Relaxed crystal structures

GaAlB2O6 (C2/c), relaxed in r2SCAN:
{"group": "C2/c", "cell": {"a": 9.217, "b": 7.935, "c": 4.902, "beta": 112.6}, "sites": [["Al", "4e", 0, 0.8969, 0.25], ["Ga", "4e", 0, 0.2895, 0.25], ["B", "8f", 0.292, 0.084, 0.2886], ["O", "8f", 0.117, 0.0901, 0.1582], ["O", "8f", 0.3754, 0.2432, 0.3323], ["O", "8f", 0.3441, -0.03, 0.1084]]}
